Relaxed structures from a DFT study of a single Ru adatom on Ti(0001) under 3% of biaxial compression

They can include metastable forms and reference structures, such as a clean host or a free molecule. Learned potentials proposed many of the starting structures, and made any amorphous part.

A clean slab (Ti64, net moment 0.3 μB), relaxed in r2SCAN+rVV10 with the first 32 atoms held:
64
Lattice="11.3606 0 0 5.6803 9.8386 0 0 0 22.4" pbc="T T F"
Ti 2.839 0.003 2
Ti 5.68 0.003 2
Ti 8.52 0.003 2
Ti 11.36 0.003 2
Ti 4.26 2.462 2
Ti 7.1 2.462 2
Ti 9.94 2.462 2
Ti 12.78 2.462 2
Ti 5.68 4.922 2
Ti 8.52 4.922 2
Ti 11.36 4.922 2
Ti 14.2 4.922 2
Ti 7.1 7.381 2
Ti 9.94 7.381 2
Ti 12.78 7.381 2
Ti 15.62 7.381 2
Ti 2.839 1.642 4.313
Ti 5.68 1.642 4.313
Ti 8.52 1.642 4.313
Ti 11.36 1.642 4.313
Ti 4.259 4.102 4.313
Ti 7.1 4.102 4.313
Ti 9.94 4.102 4.313
Ti 12.78 4.102 4.313
Ti 5.68 6.562 4.313
Ti 8.52 6.562 4.313
Ti 11.36 6.562 4.313
Ti 14.2 6.562 4.313
Ti 7.1 9.021 4.313
Ti 9.94 9.021 4.313
Ti 12.78 9.021 4.313
Ti 15.62 9.021 4.313
Ti 2.839 0.003 6.8
Ti 5.68 0.003 6.8
Ti 8.52 0.003 6.8
Ti 11.36 0.003 6.8
Ti 4.26 2.462 6.8
Ti 7.1 2.462 6.8
Ti 9.94 2.462 6.8
Ti 12.78 2.462 6.8
Ti 5.68 4.922 6.8
Ti 8.52 4.922 6.8
Ti 11.36 4.922 6.8
Ti 14.2 4.922 6.8
Ti 7.1 7.381 6.8
Ti 9.94 7.381 6.8
Ti 12.78 7.381 6.8
Ti 15.62 7.381 6.8
Ti 2.839 1.642 9.04
Ti 5.68 1.642 9.04
Ti 8.52 1.642 9.04
Ti 11.36 1.642 9.04
Ti 4.259 4.102 9.04
Ti 7.1 4.102 9.04
Ti 9.94 4.102 9.04
Ti 12.78 4.102 9.04
Ti 5.68 6.562 9.04
Ti 8.52 6.562 9.04
Ti 11.36 6.562 9.04
Ti 14.2 6.562 9.04
Ti 7.1 9.021 9.04
Ti 9.94 9.021 9.04
Ti 12.78 9.021 9.04
Ti 15.62 9.021 9.04

A clean slab (Ti64, net moment 11.5 μB), relaxed in PBEsol with the first 32 atoms held:
64
Lattice="11.2562 0 0 5.6281 9.7482 0 0 0 22.1941" pbc="T T F"
Ti 2.813 0.003 1.982
Ti 5.627 0.003 1.982
Ti 8.441 0.003 1.982
Ti 11.256 0.003 1.982
Ti 4.22 2.44 1.982
Ti 7.035 2.44 1.982
Ti 9.848 2.44 1.982
Ti 12.663 2.44 1.982
Ti 5.627 4.877 1.982
Ti 8.441 4.877 1.982
Ti 11.255 4.877 1.982
Ti 14.07 4.877 1.982
Ti 7.035 7.314 1.982
Ti 9.848 7.314 1.982
Ti 12.663 7.314 1.982
Ti 15.477 7.314 1.982
Ti 2.813 1.627 4.273
Ti 5.627 1.627 4.273
Ti 8.441 1.627 4.273
Ti 11.255 1.627 4.273
Ti 4.22 4.064 4.273
Ti 7.035 4.064 4.273
Ti 9.848 4.064 4.273
Ti 12.663 4.064 4.273
Ti 5.627 6.501 4.273
Ti 8.441 6.501 4.273
Ti 11.255 6.501 4.273
Ti 14.07 6.501 4.273
Ti 7.035 8.938 4.273
Ti 9.848 8.938 4.273
Ti 12.663 8.938 4.273
Ti 15.477 8.938 4.273
Ti 2.813 0.003 6.707
Ti 5.627 0.003 6.707
Ti 8.441 0.003 6.707
Ti 11.256 0.003 6.707
Ti 4.22 2.44 6.707
Ti 7.035 2.44 6.707
Ti 9.848 2.44 6.707
Ti 12.663 2.44 6.707
Ti 5.627 4.877 6.707
Ti 8.441 4.877 6.707
Ti 11.255 4.877 6.707
Ti 14.07 4.877 6.707
Ti 7.035 7.314 6.707
Ti 9.848 7.314 6.707
Ti 12.663 7.314 6.707
Ti 15.477 7.314 6.707
Ti 2.813 1.627 8.918
Ti 5.627 1.627 8.918
Ti 8.441 1.627 8.918
Ti 11.255 1.627 8.918
Ti 4.22 4.064 8.918
Ti 7.035 4.064 8.918
Ti 9.848 4.064 8.918
Ti 12.663 4.064 8.918
Ti 5.627 6.501 8.918
Ti 8.441 6.501 8.918
Ti 11.255 6.501 8.918
Ti 14.07 6.501 8.918
Ti 7.035 8.938 8.918
Ti 9.848 8.938 8.918
Ti 12.663 8.938 8.918
Ti 15.477 8.938 8.918

A clean slab (Ti64, net moment 6.1 μB), relaxed in PBEsol with the first 32 atoms held:
64
Lattice="11.2562 0 0 5.6281 9.7482 0 0 0 22.1941" pbc="T T F"
Ti 2.813 0.003 1.982
Ti 5.627 0.003 1.982
Ti 8.441 0.003 1.982
Ti 11.256 0.003 1.982
Ti 4.22 2.44 1.982
Ti 7.035 2.44 1.982
Ti 9.848 2.44 1.982
Ti 12.663 2.44 1.982
Ti 5.627 4.877 1.982
Ti 8.441 4.877 1.982
Ti 11.255 4.877 1.982
Ti 14.07 4.877 1.982
Ti 7.035 7.314 1.982
Ti 9.848 7.314 1.982
Ti 12.662 7.314 1.982
Ti 15.477 7.314 1.982
Ti 2.813 1.627 4.273
Ti 5.627 1.627 4.273
Ti 8.441 1.627 4.273
Ti 11.255 1.627 4.273
Ti 4.22 4.064 4.273
Ti 7.035 4.064 4.273
Ti 9.848 4.064 4.273
Ti 12.663 4.064 4.273
Ti 5.627 6.501 4.273
Ti 8.441 6.501 4.273
Ti 11.255 6.501 4.273
Ti 14.07 6.501 4.273
Ti 7.034 8.938 4.273
Ti 9.848 8.938 4.273
Ti 12.663 8.938 4.273
Ti 15.477 8.938 4.273
Ti 2.813 0.003 6.714
Ti 11.274 0.081 6.686
Ti 4.279 2.384 6.686
Ti 9.822 2.392 6.693
Ti 7.007 2.486 6.693
Ti 11.327 4.838 6.733
Ti 13.983 4.813 6.701
Ti 8.496 4.878 6.693
Ti 5.625 4.958 6.733
Ti 4.319 7.27 6.701
Ti 9.771 7.291 6.686
Ti 12.651 7.421 6.701
Ti 14 9.708 6.733
Ti 12.644 2.504 6.751
Ti 6.988 7.266 6.751
Ti 11.32 9.734 6.751
Ti 4.196 4.083 8.821
Ti 11.284 6.513 8.821
Ti 14.07 6.501 8.779
Ti 15.473 8.908 8.821
Ti 8.409 1.594 8.88
Ti 2.806 1.691 8.878
Ti 7.022 4.109 8.88
Ti 9.894 4.052 8.88
Ti 6.983 8.9 8.878
Ti 9.908 8.913 8.878
Ti 5.676 1.575 8.95
Ti 11.277 1.695 8.95
Ti 8.372 6.486 8.95
Ti 12.664 4.066 9.25
Ti 5.625 6.502 9.25
Ti 12.664 8.937 9.25

A clean slab (Ti64, net moment 0.6 μB), relaxed in RPBE with the first 32 atoms held:
64
Lattice="11.5116 0 0 5.7558 9.9694 0 0 0 22.6977" pbc="T T F"
Ti 2.877 0.003 2.027
Ti 5.755 0.003 2.027
Ti 8.633 0.003 2.027
Ti 11.511 0.003 2.027
Ti 4.316 2.495 2.027
Ti 7.194 2.495 2.027
Ti 10.072 2.495 2.027
Ti 12.95 2.495 2.027
Ti 5.755 4.987 2.027
Ti 8.633 4.987 2.027
Ti 11.511 4.987 2.027
Ti 14.389 4.987 2.027
Ti 7.194 7.48 2.027
Ti 10.072 7.48 2.027
Ti 12.95 7.48 2.027
Ti 15.828 7.48 2.027
Ti 2.877 1.664 4.37
Ti 5.755 1.664 4.37
Ti 8.633 1.664 4.37
Ti 11.511 1.664 4.37
Ti 4.316 4.157 4.37
Ti 7.194 4.157 4.37
Ti 10.072 4.157 4.37
Ti 12.95 4.157 4.37
Ti 5.755 6.649 4.37
Ti 8.633 6.649 4.37
Ti 11.511 6.649 4.37
Ti 14.389 6.649 4.37
Ti 7.194 9.141 4.37
Ti 10.072 9.141 4.37
Ti 12.95 9.141 4.37
Ti 15.828 9.141 4.37
Ti 2.877 0.003 6.867
Ti 5.755 0.003 6.867
Ti 8.633 0.003 6.867
Ti 11.511 0.003 6.867
Ti 4.316 2.495 6.867
Ti 7.194 2.495 6.867
Ti 10.072 2.495 6.867
Ti 12.95 2.495 6.867
Ti 5.755 4.987 6.867
Ti 8.633 4.987 6.867
Ti 11.511 4.987 6.867
Ti 14.389 4.987 6.867
Ti 7.194 7.48 6.867
Ti 10.072 7.48 6.867
Ti 12.95 7.48 6.867
Ti 15.828 7.48 6.867
Ti 2.877 1.664 9.133
Ti 5.755 1.664 9.133
Ti 8.633 1.664 9.133
Ti 11.511 1.664 9.133
Ti 4.316 4.157 9.133
Ti 7.194 4.157 9.133
Ti 10.072 4.157 9.133
Ti 12.95 4.157 9.133
Ti 5.755 6.649 9.133
Ti 8.633 6.649 9.133
Ti 11.511 6.649 9.133
Ti 14.389 6.649 9.133
Ti 7.194 9.141 9.133
Ti 10.072 9.141 9.133
Ti 12.95 9.141 9.133
Ti 15.828 9.141 9.133
